Relaxed structures from a DFT study of F on O's site in amorphous In-Ga oxide (In:Ga = 1:2)

They can include metastable forms and reference structures, such as a clean host or a free molecule. Learned potentials proposed many of the starting structures, and made any amorphous part.

A periodic cell (FGa48In24O107, charge +1), relaxed in r2SCAN:
180
Lattice="13.1812 0 0 0 13.1812 0 0 0 13.1812" pbc="T T T"
O 5.885 10.691 0.043
O 8.072 8.588 0.199
In 1.246 8.66 0.226
In 3.705 10.849 0.224
Ga 8.21 0.563 0.277
O 2.933 4.558 0.421
O 1.605 1.943 0.487
O 7.878 5.305 0.667
Ga 9.726 8.711 0.94
O 8.517 12.059 0.933
Ga 4.851 0.571 1.039
O 5.264 7.253 0.989
O 8.696 2.152 1.078
In 6.989 3.436 1.095
In 11.914 6.477 1.053
O 3.273 12.757 1.084
O 1.688 10.544 1.398
Ga 10.491 11.797 1.421
Ga 6.88 11.32 1.502
In 7.287 7.1 1.613
O 4.657 2.312 1.678
Ga 0.743 12.114 1.655
In 10.724 2.165 1.892
O 9.446 7.254 2.039
O 12.302 11.314 2.019
O 2.202 8.029 2.08
Ga 2.398 4.85 2.169
O 12.575 8.074 2.207
O 10.095 10.06 2.162
Ga 1.257 2.025 2.282
O 12.74 2.803 2.345
O 4.193 10.062 2.274
O 5.723 12.576 2.318
O 0.638 5.563 2.369
O 10.444 0.134 2.474
O 11.091 5.105 2.543
O 7.269 9.966 2.603
In 4.314 7.765 2.82
O 1.088 0.289 2.902
Ga 12.11 9.754 2.992
O 2.363 3.233 3.137
O 6.629 3.517 3.119
Ga 2.376 9.932 3.124
Ga 12.643 4.393 3.27
O 3.499 5.807 3.262
Ga 0.887 7.487 3.264
O 6.265 7.349 3.437
Ga 4.658 11.468 3.413
Ga 9.936 6.204 3.506
Ga 8.738 10.142 3.634
In 4.708 2.728 3.686
O 10.247 2.352 3.933
O 0.667 9.502 3.899
O 2.892 11.631 4.029
O 8.316 5.674 4.148
Ga 9.62 0.358 4.156
O 7.923 1.107 4.195
O 3.375 8.863 4.387
In 8.186 3.349 4.458
O 8.782 8.56 4.612
O 11.245 9.965 4.592
O 8.865 11.721 4.561
Ga 1.725 12.949 4.599
O 10.973 6.982 4.771
Ga 7.484 7.225 4.76
O 5.861 11.46 4.796
O 5.06 0.949 4.875
O 1.151 6.686 4.879
Ga 6.706 13.173 4.929
O 12.462 4.36 5.091
O 4.469 3.977 5.282
In 2.919 5.434 5.261
O 0.307 12.192 5.453
Ga 11.222 2.956 5.576
Ga 10.46 8.597 5.645
O 2.386 1.116 5.676
O 12.69 1.748 5.65
O 9.658 3.978 5.81
O 10.358 0.262 5.901
In 13.049 10.163 5.885
In 12.558 6.322 5.951
Ga 3.141 8.707 6.169
Ga 12.167 13.172 6.316
O 7.243 3.189 6.412
O 3.761 6.956 6.43
Ga 4.016 0.795 6.5
O 6.905 7.546 6.509
O 12.137 8.394 6.566
Ga 5.495 3.594 6.748
In 9.338 11.712 6.729
O 7.239 12.743 6.726
In 1.057 2.48 6.846
O 1.961 4.394 6.79
O 1.666 9.551 6.833
In 5.651 11.067 6.812
O 9.449 9.585 6.945
O 11.626 11.361 7.142
Ga 5.372 6.848 7.332
O 4.537 9.352 7.255
Ga 8.916 3.397 7.414
O 4.967 2.009 7.504
O 4.307 12.456 7.502
O 10.89 2.848 7.595
Ga 8.03 8.693 7.659
O 5.252 5.044 7.835
O 0.048 6.425 7.915
O 10.431 7.086 7.967
O 12.285 0.632 8.077
O 7.166 10.314 8.092
In 6.777 1.08 8.235
O 8.769 1.7 8.249
Ga 1.255 5.143 8.354
Ga 12.061 7.857 8.446
O 2.041 1.537 8.456
Ga 10.482 1.048 8.59
O 0.266 3.588 8.618
O 8.491 4.636 8.742
Ga 1.445 9.886 8.678
O 12.82 9.599 8.892
O 1.788 11.691 8.915
O 8.035 7.573 9.049
Ga 11.585 11.069 9.009
O 9.946 12.384 8.961
Ga 11.708 3.525 9.088
O 5.201 7.351 9.131
Ga 4.309 8.98 9.124
Ga 9.512 6.177 9.24
In 0.642 0.176 9.364
O 2.599 8.867 9.578
O 2.349 5.668 9.705
Ga 6.764 11.142 9.714
In 3.677 12.132 9.677
O 6.542 2.561 9.796
O 10.95 4.972 9.846
In 4.405 5.175 9.768
O 5.024 10.521 9.881
O 6.642 12.934 9.852
O 4.188 0.913 9.981
Ga 2.82 2.103 10.051
O 11.116 2.036 10.168
Ga 7.544 3.987 10.223
O 12.011 7.562 10.339
Ga 6.967 7.022 10.411
O 10.641 10.143 10.4
O 12.418 12.18 10.387
O 6.301 5.319 10.601
O 3.41 3.609 10.979
O 8.738 6.373 11.048
O 1.405 1.251 11.083
O 7.899 10.632 11.061
In 9.612 11.884 11.083
In 5.781 1.34 11.282
In 12.155 5.78 11.299
Ga 11.657 8.982 11.416
O 0.246 4.138 11.525
O 6.06 8.239 11.514
Ga 10.002 2.198 11.649
O 8.781 3.598 11.614
F 3.893 6.351 11.707
O 3.007 11.967 11.716
O 9.023 0.623 11.771
In 1.983 5.232 11.808
Ga 12.677 11.614 12.127
O 13.165 9.829 12.155
Ga 7.04 9.614 12.305
In 0.034 2.274 12.377
Ga 9.095 5.278 12.474
Ga 2.374 0.31 12.65
O 3.962 1.382 12.551
O 5.834 3.318 12.59
Ga 4.613 7.814 12.607
O 0.527 6.698 12.741
O 3.214 8.938 12.662
O 10.919 11.726 12.786
O 10.888 5.299 12.877
O 11.272 2.136 13.012
O 11.044 8.201 12.992
O 6.41 0.521 13.116
Ga 4.059 3.155 13.09
O 0.522 12.786 13.113

A periodic cell (FGa48In24O107, charge +1), relaxed in HSE06:
180
Lattice="13.1812 0 0 0 13.1812 0 0 0 13.1812" pbc="T T T"
O 5.894 10.681 0.038
Ga 4.066 3.142 0.051
O 8.084 8.606 0.201
In 1.282 8.665 0.195
In 3.718 10.855 0.222
Ga 8.193 0.56 0.258
O 2.915 4.544 0.431
O 1.573 1.923 0.505
O 7.911 5.348 0.651
O 8.506 12.067 0.925
In 11.989 6.476 1.034
O 5.261 7.271 0.988
Ga 9.736 8.701 0.953
Ga 4.847 0.557 1.057
O 8.712 2.141 1.058
In 7.077 3.484 1.079
O 3.281 12.747 1.068
O 1.693 10.544 1.397
Ga 10.489 11.792 1.416
Ga 6.883 11.313 1.495
In 7.277 7.132 1.602
Ga 0.744 12.108 1.657
O 4.568 2.258 1.751
In 10.729 2.131 1.884
O 12.301 11.314 2.022
O 9.384 7.298 2.083
O 2.188 8.034 2.065
Ga 2.365 4.855 2.176
O 10.089 10.069 2.161
Ga 1.23 2.026 2.298
O 12.709 2.803 2.342
O 0.613 5.571 2.341
O 12.538 8.064 2.25
O 4.196 10.059 2.273
O 5.721 12.559 2.313
O 10.436 0.122 2.472
O 11.095 5.159 2.523
O 7.268 9.978 2.611
In 4.306 7.755 2.819
O 1.091 0.282 2.911
Ga 12.109 9.759 2.996
O 2.289 3.262 3.147
O 6.667 3.485 3.087
Ga 2.38 9.937 3.113
Ga 12.622 4.403 3.251
O 3.475 5.814 3.259
Ga 0.881 7.516 3.263
O 6.259 7.339 3.427
Ga 4.669 11.452 3.418
Ga 9.934 6.226 3.5
Ga 8.736 10.138 3.637
In 4.782 2.709 3.715
O 10.251 2.349 3.92
O 0.67 9.511 3.894
O 2.901 11.63 4.024
Ga 9.624 0.358 4.157
O 7.933 1.104 4.225
O 8.324 5.67 4.154
O 3.363 8.854 4.371
In 8.204 3.356 4.454
O 8.768 8.569 4.627
O 11.248 9.958 4.596
O 8.868 11.718 4.563
Ga 1.734 12.941 4.609
Ga 7.482 7.221 4.747
O 10.936 6.973 4.809
O 5.857 11.462 4.811
O 5.095 0.946 4.896
O 1.14 6.674 4.855
Ga 6.733 13.157 4.96
O 12.443 4.372 5.068
O 4.465 3.959 5.277
In 2.916 5.427 5.252
O 0.314 12.193 5.47
Ga 11.232 2.957 5.568
O 2.406 1.095 5.695
O 12.704 1.76 5.679
Ga 10.452 8.601 5.656
O 9.668 3.956 5.807
O 10.378 0.246 5.885
In 12.556 6.333 5.928
In 13.04 10.166 5.884
Ga 3.131 8.708 6.154
Ga 12.177 13.179 6.328
O 7.248 3.247 6.382
O 3.756 6.957 6.404
Ga 4.043 0.787 6.506
O 6.89 7.543 6.493
O 12.136 8.4 6.561
Ga 5.503 3.594 6.746
In 9.366 11.706 6.711
O 7.26 12.714 6.747
In 1.077 2.484 6.85
O 1.959 4.397 6.782
O 1.66 9.559 6.82
In 5.651 11.058 6.818
O 9.426 9.591 6.943
O 11.616 11.359 7.148
O 4.521 9.356 7.237
Ga 5.361 6.847 7.316
Ga 8.911 3.385 7.4
O 5.015 1.997 7.502
O 4.332 12.457 7.513
O 10.882 2.831 7.593
Ga 8.013 8.685 7.652
O 5.225 5.045 7.819
O 0.034 6.421 7.886
O 10.427 7.118 7.992
O 12.278 0.614 8.092
O 7.127 10.28 8.105
O 8.758 1.68 8.206
In 6.787 1.046 8.272
Ga 1.245 5.152 8.342
Ga 12.069 7.86 8.443
O 2.019 1.542 8.466
Ga 10.474 1.044 8.594
O 0.255 3.602 8.603
O 8.509 4.611 8.747
Ga 1.445 9.899 8.665
O 12.822 9.605 8.878
O 1.806 11.698 8.926
O 8.01 7.54 9.02
Ga 11.587 11.071 9.017
O 9.952 12.385 8.981
Ga 11.698 3.524 9.073
O 5.182 7.349 9.113
Ga 4.297 8.98 9.103
Ga 9.512 6.17 9.229
In 0.646 0.169 9.365
O 2.591 8.872 9.556
In 4.386 5.186 9.74
O 2.33 5.689 9.696
Ga 6.749 11.127 9.717
In 3.688 12.135 9.689
O 6.592 2.523 9.847
O 10.97 4.982 9.834
O 5.009 10.51 9.876
O 6.595 12.912 9.863
O 4.165 0.918 9.997
Ga 2.8 2.109 10.053
O 11.086 2.048 10.158
Ga 7.555 3.988 10.227
O 12.044 7.568 10.343
Ga 6.961 7.005 10.395
O 10.659 10.147 10.421
O 12.442 12.167 10.387
O 6.288 5.306 10.568
O 3.405 3.63 10.906
O 8.732 6.365 11.025
O 1.39 1.255 11.088
O 7.9 10.636 11.055
In 9.616 11.876 11.085
In 5.73 1.368 11.302
In 12.178 5.783 11.279
Ga 11.664 8.972 11.428
O 0.257 4.146 11.542
O 6.079 8.224 11.513
O 8.793 3.611 11.628
Ga 10 2.196 11.654
F 3.891 6.353 11.714
O 3.034 11.983 11.722
O 9.034 0.615 11.774
In 2.008 5.202 11.789
Ga 12.678 11.607 12.127
O 13.164 9.823 12.173
Ga 7.051 9.609 12.296
In 0.04 2.289 12.384
Ga 9.13 5.303 12.459
O 3.941 1.421 12.57
Ga 4.624 7.815 12.598
Ga 2.371 0.312 12.654
O 5.81 3.337 12.682
O 0.555 6.707 12.733
O 3.237 8.952 12.658
O 10.921 11.733 12.785
O 10.916 5.339 12.86
O 11.283 2.14 13.004
O 11.053 8.199 13.008
O 6.39 0.545 13.116
O 0.534 12.761 13.113

A periodic cell (FGa48In24O107, charge -1), relaxed in r2SCAN:
180
Lattice="13.1812 0 0 0 13.1812 0 0 0 13.1812" pbc="T T T"
O 5.817 10.676 0.035
In 3.641 10.8 0.221
Ga 8.165 0.542 0.271
O 7.875 8.529 0.294
In 1.145 8.611 0.268
O 3.096 4.563 0.423
O 1.515 1.899 0.489
O 7.843 5.18 0.689
O 8.488 12.038 0.922
Ga 4.822 0.566 1.012
O 5.193 7.142 0.985
O 8.632 2.104 1.11
In 11.524 6.668 1.102
Ga 9.476 8.828 1.071
O 3.253 12.743 1.062
In 6.853 3.322 1.152
O 1.665 10.505 1.375
Ga 10.462 11.79 1.434
Ga 6.837 11.317 1.469
In 7.218 6.921 1.618
Ga 0.701 12.06 1.648
O 4.954 2.226 1.749
In 10.693 2.147 1.917
O 12.254 11.245 1.981
Ga 2.543 4.687 2.111
O 9.437 7.236 2.068
O 2.143 8.044 2.14
Ga 1.237 1.973 2.293
O 4.163 10.01 2.253
O 9.988 10.122 2.263
O 5.691 12.537 2.313
O 12.725 2.756 2.417
O 10.434 0.112 2.514
O 0.785 5.402 2.494
O 12.489 8.002 2.463
O 11.075 5.13 2.611
O 7.22 10.008 2.63
In 4.286 7.747 2.808
O 1.05 0.224 2.907
O 2.479 3.075 3.108
Ga 12.136 9.749 3.081
Ga 2.336 9.891 3.136
O 6.668 3.604 3.205
O 3.514 5.782 3.239
Ga 0.881 7.2 3.172
Ga 12.63 4.371 3.279
O 6.256 7.355 3.429
Ga 4.678 11.396 3.407
Ga 9.923 6.199 3.599
In 4.784 2.634 3.724
Ga 8.653 10.209 3.703
O 0.655 9.766 3.944
O 10.234 2.361 3.968
O 2.929 11.61 4.02
Ga 9.626 0.396 4.192
O 7.916 1.109 4.214
O 8.298 5.701 4.221
O 3.405 8.877 4.389
In 8.212 3.334 4.517
O 8.75 8.617 4.65
O 8.77 11.778 4.636
Ga 1.749 12.899 4.585
O 11.218 10.009 4.65
Ga 7.47 7.27 4.768
O 5.879 11.391 4.803
O 5.121 0.877 4.934
O 1.183 6.772 4.923
O 10.911 7.001 4.872
Ga 6.77 13.089 4.934
O 12.439 4.405 5.111
In 2.961 5.405 5.2
O 4.516 3.934 5.279
O 2.43 1.084 5.633
O 12.658 1.742 5.638
O 0.367 12.222 5.561
Ga 11.258 3.007 5.689
Ga 10.442 8.637 5.698
O 10.369 0.239 5.925
O 9.681 3.981 5.873
In 13.054 10.182 5.906
In 12.569 6.375 5.965
Ga 3.136 8.649 6.148
Ga 12.173 13.173 6.343
O 3.842 6.926 6.354
Ga 4.034 0.761 6.516
O 7.299 3.105 6.478
O 6.924 7.559 6.53
O 1.914 4.313 6.57
O 12.127 8.427 6.62
Ga 5.55 3.549 6.732
In 1.084 2.392 6.79
O 1.66 9.475 6.847
In 5.65 11.052 6.818
In 9.335 11.747 6.811
O 7.241 12.713 6.766
O 9.437 9.621 6.998
O 11.664 11.351 7.194
Ga 5.408 6.783 7.317
O 4.481 9.374 7.252
O 4.959 1.995 7.523
Ga 9.004 3.42 7.51
O 4.29 12.416 7.519
O 10.956 2.925 7.748
Ga 8.048 8.67 7.706
O 5.382 5.004 7.814
O 10.386 7.071 7.941
O 0.069 6.435 7.951
O 12.315 0.642 8.087
O 7.112 10.263 8.129
In 6.817 1.096 8.225
Ga 1.286 5.065 8.153
O 8.81 1.696 8.271
O 2.072 1.423 8.403
O 0.321 3.541 8.455
Ga 11.99 7.826 8.496
Ga 10.535 1.107 8.627
Ga 1.423 9.867 8.645
O 8.5 4.665 8.787
O 1.792 11.631 8.932
O 12.832 9.537 8.975
Ga 11.584 11.046 9.044
O 9.953 12.402 8.957
O 2.655 5.76 9.094
O 5.295 7.367 9.082
O 8.097 7.624 9.142
Ga 4.408 8.965 9.086
Ga 9.588 6.176 9.335
In 0.644 0.136 9.378
Ga 11.899 3.547 9.37
O 2.641 8.812 9.535
In 4.462 5.015 9.731
Ga 6.759 11.126 9.739
In 3.673 12.096 9.691
O 6.543 2.557 9.773
O 6.695 12.919 9.841
O 10.998 5.039 9.903
O 5.013 10.492 9.921
O 4.216 0.844 9.991
Ga 2.831 2.026 9.984
O 11.133 1.957 10.233
Ga 7.556 3.973 10.24
Ga 6.958 6.995 10.411
O 11.703 7.554 10.386
O 10.586 10.175 10.403
O 12.428 12.148 10.388
In 1.754 7.087 10.524
O 6.295 5.293 10.614
O 3.493 3.511 10.806
O 1.43 1.214 11.062
O 13.06 3.884 11.058
O 8.678 6.331 11.1
O 7.854 10.587 11.111
In 9.555 11.893 11.08
In 5.785 1.337 11.279
In 12.335 5.801 11.408
F 3.819 6.397 11.46
O 5.981 8.18 11.515
Ga 11.506 8.979 11.489
O 8.784 3.538 11.612
Ga 10.021 2.163 11.696
O 2.985 11.938 11.715
O 8.985 0.617 11.775
Ga 12.63 11.591 12.139
O 13.073 9.8 12.157
In 0.043 2.361 12.342
Ga 6.929 9.555 12.311
O 5.851 3.256 12.507
Ga 9.076 5.201 12.482
Ga 2.349 0.308 12.647
O 3.917 1.428 12.581
Ga 4.529 7.671 12.599
Ga 3.994 3.299 12.717
O 3.144 8.848 12.658
O 10.876 11.768 12.789
O 10.841 5.307 12.88
O 6.373 0.419 13.071
O 11.27 2.105 13.072
O 0.05 6.868 13.08
O 10.79 8.422 13.093
O 0.517 12.725 13.108

A periodic cell (FGa48In24O107, charge -1), relaxed in HSE06:
180
Lattice="13.1812 0 0 0 13.1812 0 0 0 13.1812" pbc="T T T"
O 5.815 10.668 0.031
In 3.643 10.811 0.231
Ga 8.153 0.535 0.257
O 7.868 8.542 0.309
In 1.162 8.616 0.257
O 3.112 4.553 0.437
O 1.481 1.888 0.495
O 7.832 5.19 0.68
O 8.474 12.039 0.914
Ga 4.823 0.574 1.014
O 5.188 7.16 0.985
O 8.631 2.093 1.093
In 11.527 6.693 1.099
Ga 9.473 8.827 1.075
O 3.26 12.751 1.057
In 6.869 3.321 1.151
O 1.669 10.505 1.381
Ga 10.455 11.78 1.432
Ga 6.829 11.317 1.464
In 7.209 6.926 1.604
Ga 0.694 12.05 1.658
O 4.987 2.218 1.767
In 10.693 2.119 1.912
O 12.247 11.233 1.98
Ga 2.552 4.664 2.12
O 9.429 7.24 2.064
O 2.143 8.046 2.132
Ga 1.224 1.962 2.299
O 4.161 10.014 2.258
O 9.961 10.13 2.257
O 5.683 12.532 2.304
O 12.712 2.747 2.426
O 10.426 0.102 2.508
O 0.795 5.379 2.485
O 12.495 7.994 2.486
O 11.095 5.173 2.607
O 7.196 10.031 2.647
In 4.285 7.741 2.808
O 1.052 0.212 2.918
O 2.479 3.054 3.094
Ga 0.897 7.17 3.146
Ga 12.162 9.746 3.088
Ga 2.342 9.893 3.136
O 6.702 3.593 3.198
O 3.498 5.784 3.248
Ga 12.623 4.37 3.269
O 6.259 7.342 3.413
Ga 4.686 11.395 3.409
Ga 9.928 6.218 3.595
In 4.837 2.623 3.731
Ga 8.639 10.213 3.701
O 10.235 2.361 3.947
O 0.664 9.805 3.951
O 2.941 11.612 4.024
Ga 9.632 0.4 4.189
O 7.927 1.107 4.241
O 8.314 5.705 4.226
O 3.401 8.865 4.379
In 8.236 3.336 4.512
O 8.744 8.619 4.639
O 11.227 10.001 4.643
O 8.771 11.777 4.638
Ga 1.755 12.888 4.599
Ga 7.471 7.266 4.756
O 5.873 11.4 4.817
O 5.146 0.876 4.936
O 1.184 6.763 4.902
O 10.892 7.002 4.896
Ga 6.793 13.076 4.955
O 12.434 4.422 5.098
In 2.972 5.398 5.205
O 4.511 3.909 5.276
O 0.37 12.227 5.58
O 2.443 1.06 5.665
O 12.676 1.759 5.676
Ga 11.282 3.021 5.708
Ga 10.436 8.647 5.695
O 10.391 0.223 5.905
O 9.698 3.961 5.869
In 12.578 6.4 5.935
In 13.044 10.189 5.907
Ga 3.127 8.652 6.137
O 3.834 6.93 6.346
Ga 12.182 0.002 6.355
O 7.31 3.166 6.449
Ga 4.067 0.75 6.511
O 6.913 7.552 6.515
O 1.915 4.316 6.568
O 12.119 8.436 6.615
Ga 5.56 3.546 6.729
In 1.111 2.397 6.805
O 1.655 9.487 6.837
In 5.65 11.045 6.821
In 9.36 11.748 6.796
O 7.259 12.688 6.78
O 9.407 9.627 6.978
O 4.468 9.379 7.237
O 11.649 11.351 7.198
Ga 5.402 6.782 7.307
O 5.013 1.974 7.512
Ga 8.997 3.412 7.496
O 4.314 12.416 7.528
Ga 8.038 8.66 7.7
O 10.951 2.921 7.755
O 5.347 5.002 7.8
O 0.053 6.439 7.917
O 10.37 7.112 7.974
O 12.307 0.623 8.106
Ga 1.267 5.076 8.139
O 7.078 10.231 8.136
O 8.811 1.673 8.213
In 6.833 1.059 8.25
O 2.054 1.445 8.434
O 0.307 3.558 8.447
Ga 11.991 7.831 8.494
Ga 10.531 1.109 8.634
Ga 1.423 9.883 8.634
O 8.51 4.64 8.792
O 1.808 11.64 8.945
O 12.833 9.551 8.956
O 9.954 12.403 8.973
O 2.628 5.757 9.1
O 5.272 7.367 9.068
O 8.063 7.593 9.119
Ga 4.393 8.967 9.065
Ga 11.587 11.056 9.051
Ga 9.575 6.167 9.327
In 0.65 0.136 9.383
Ga 11.888 3.556 9.368
O 2.63 8.814 9.515
In 4.438 5.035 9.714
Ga 6.748 11.104 9.738
In 3.681 12.097 9.708
O 6.594 2.512 9.799
O 6.672 12.892 9.845
O 11.007 5.06 9.895
O 4.998 10.483 9.914
O 4.206 0.843 10.007
Ga 2.823 2.024 10.012
O 11.108 1.975 10.231
Ga 7.556 3.966 10.245
Ga 6.942 6.981 10.403
O 11.749 7.567 10.393
O 10.601 10.183 10.417
O 12.448 12.144 10.39
In 1.737 7.1 10.517
O 6.278 5.278 10.579
O 3.515 3.514 10.795
O 1.418 1.216 11.073
O 13.038 3.889 11.072
O 8.658 6.32 11.087
O 7.852 10.581 11.107
In 9.553 11.883 11.083
In 5.769 1.34 11.286
In 12.326 5.807 11.416
F 3.819 6.405 11.469
O 5.989 8.168 11.52
Ga 11.519 8.979 11.497
O 8.791 3.546 11.615
Ga 10.014 2.16 11.705
O 3 11.95 11.727
O 8.995 0.605 11.778
Ga 12.627 11.592 12.143
O 13.071 9.805 12.176
In 0.039 2.374 12.345
Ga 6.929 9.55 12.31
O 5.86 3.25 12.519
Ga 9.072 5.21 12.48
O 3.904 1.449 12.592
Ga 4.527 7.681 12.598
Ga 2.343 0.311 12.659
Ga 4.008 3.315 12.706
O 3.152 8.866 12.665
O 10.872 11.772 12.789
O 10.83 5.346 12.877
O 6.362 0.421 13.06
O 11.271 2.115 13.072
O 0.044 6.89 13.085
O 10.781 8.43 13.094
O 0.523 12.706 13.118

A periodic cell (Ga48In24O108), relaxed in r2SCAN:
180
Lattice="13.1812 0 0 0 13.1812 0 0 0 13.1812" pbc="T T T"
O 5.824 10.685 0.003
O 8.064 8.55 0.169
In 3.66 10.845 0.242
Ga 8.12 0.546 0.271
O 2.987 4.566 0.445
In 1.121 8.763 0.434
O 1.465 1.947 0.507
O 7.832 5.268 0.688
Ga 9.731 8.739 0.86
O 8.47 12.051 0.934
O 5.239 7.333 0.973
Ga 4.797 0.634 1.116
O 8.576 2.141 1.064
In 6.829 3.411 1.141
In 11.888 6.509 1.07
O 3.244 12.787 1.097
Ga 10.438 11.856 1.432
O 1.65 10.607 1.486
Ga 6.806 11.317 1.455
In 7.267 7.098 1.562
Ga 0.721 12.183 1.674
In 10.574 2.235 1.891
O 9.513 7.241 1.926
O 5.018 2.222 1.974
O 12.259 11.406 2.039
Ga 2.376 4.881 2.07
O 12.635 8.221 2.075
O 10.074 10.078 2.122
O 0.573 5.737 2.249
O 2.218 8.103 2.156
Ga 1.07 2.061 2.278
O 12.539 2.782 2.297
O 4.17 10.065 2.279
O 5.704 12.518 2.371
O 10.337 0.193 2.493
O 7.23 9.912 2.493
O 11.152 5.116 2.576
In 4.32 7.774 2.824
O 1.074 0.33 2.947
Ga 12.106 9.829 2.988
O 1.7 3.53 3.206
O 6.915 3.683 3.188
Ga 12.817 4.362 3.231
O 3.481 5.809 3.206
Ga 0.88 7.473 3.245
Ga 2.375 9.934 3.177
Ga 10.012 6.288 3.437
O 6.283 7.295 3.409
Ga 8.66 10.169 3.542
Ga 4.675 11.413 3.484
In 5.536 2.315 3.948
O 0.631 9.524 3.935
O 10.15 2.42 4.023
O 2.901 11.615 4.072
Ga 9.523 0.51 4.161
O 8.462 5.809 4.244
O 7.748 1.077 4.269
O 3.424 8.894 4.417
O 8.791 8.595 4.501
O 8.673 11.754 4.501
In 8.4 3.661 4.564
O 11.088 7.159 4.599
O 11.219 10.088 4.574
Ga 1.75 12.939 4.613
Ga 7.476 7.297 4.755
O 5.898 11.124 4.834
O 1.227 6.716 4.861
Ga 6.904 12.77 4.948
O 5.172 0.526 4.968
O 12.495 4.389 5.054
In 3.071 5.23 5.14
O 4.605 3.706 5.239
Ga 10.428 8.69 5.549
O 0.341 12.188 5.513
O 12.677 1.737 5.645
O 2.483 1.051 5.696
Ga 11.304 3.036 5.703
O 10.345 0.187 5.825
In 12.586 6.372 5.808
In 13.023 10.155 5.896
O 9.828 4.14 6.005
Ga 3.094 8.537 6.147
O 3.867 6.837 6.295
Ga 12.145 13.166 6.295
O 7.344 3.341 6.399
Ga 4.108 0.656 6.531
O 6.91 7.532 6.501
O 2.013 4.33 6.649
O 12.029 8.402 6.56
In 9.365 11.683 6.726
In 1.139 2.413 6.762
Ga 5.566 3.544 6.81
O 1.604 9.388 6.839
O 7.308 12.479 6.812
O 9.347 9.572 6.865
In 5.641 10.867 6.865
O 11.569 11.328 7.131
Ga 5.413 6.736 7.337
O 4.334 9.306 7.338
O 5.131 1.877 7.469
Ga 8.98 3.355 7.503
O 4.384 12.346 7.581
O 10.914 2.801 7.742
O 13.071 6.37 7.801
Ga 8.134 8.546 7.77
O 5.209 4.961 7.892
O 12.275 0.53 8.08
O 8.772 1.562 8.101
Ga 1.167 5.097 8.13
O 7.053 10.04 8.218
In 6.826 0.886 8.306
O 10.253 7.425 8.335
O 2.047 1.464 8.419
O 0.231 3.542 8.36
Ga 12.037 7.859 8.421
Ga 10.496 1.032 8.617
Ga 1.412 9.902 8.619
O 8.484 4.532 8.847
O 12.801 9.622 8.848
O 1.848 11.643 8.923
O 7.815 7.279 8.996
Ga 11.551 11.085 9.022
O 9.941 12.333 9.016
O 5.081 7.279 9.091
Ga 4.253 8.888 9.169
Ga 11.837 3.49 9.31
Ga 9.441 6.114 9.325
In 0.663 0.131 9.361
O 2.227 5.82 9.373
O 2.461 8.791 9.646
In 3.74 12.112 9.725
O 10.982 5.077 9.751
Ga 6.696 10.966 9.771
O 6.689 2.358 9.872
In 4.257 5.298 9.854
O 6.507 12.75 9.882
O 4.164 0.899 10.021
Ga 2.787 2.084 9.995
O 4.925 10.387 9.985
O 11.041 1.943 10.204
Ga 7.468 3.912 10.297
O 12.537 7.554 10.324
O 10.68 10.077 10.417
O 12.443 12.15 10.384
Ga 6.942 6.925 10.543
O 6.24 5.245 10.639
O 3.478 3.564 10.789
In 1.76 7.211 10.881
O 12.994 3.845 11.005
O 1.402 1.241 11.072
O 8.723 6.383 11.14
O 7.882 10.51 11.092
In 9.555 11.806 11.114
In 12.199 5.71 11.307
In 5.699 1.331 11.353
Ga 11.772 8.932 11.371
O 3.614 6.494 11.498
O 5.989 8.169 11.534
O 8.789 3.585 11.642
Ga 9.944 2.13 11.681
O 3.021 12.009 11.745
O 8.936 0.565 11.769
Ga 12.645 11.634 12.141
O 0.009 9.866 12.162
In 13.157 2.325 12.334
Ga 6.941 9.531 12.333
O 5.797 3.299 12.547
Ga 9.093 5.235 12.531
O 0.495 6.897 12.627
Ga 4.437 7.657 12.577
Ga 2.356 0.365 12.668
O 3.889 1.52 12.674
Ga 3.933 3.404 12.672
O 3.07 8.928 12.679
O 10.886 11.733 12.795
O 10.91 5.294 12.887
O 11.031 8.188 12.899
O 11.205 2.08 13.032
O 6.317 0.432 13.134
O 0.515 12.777 13.114
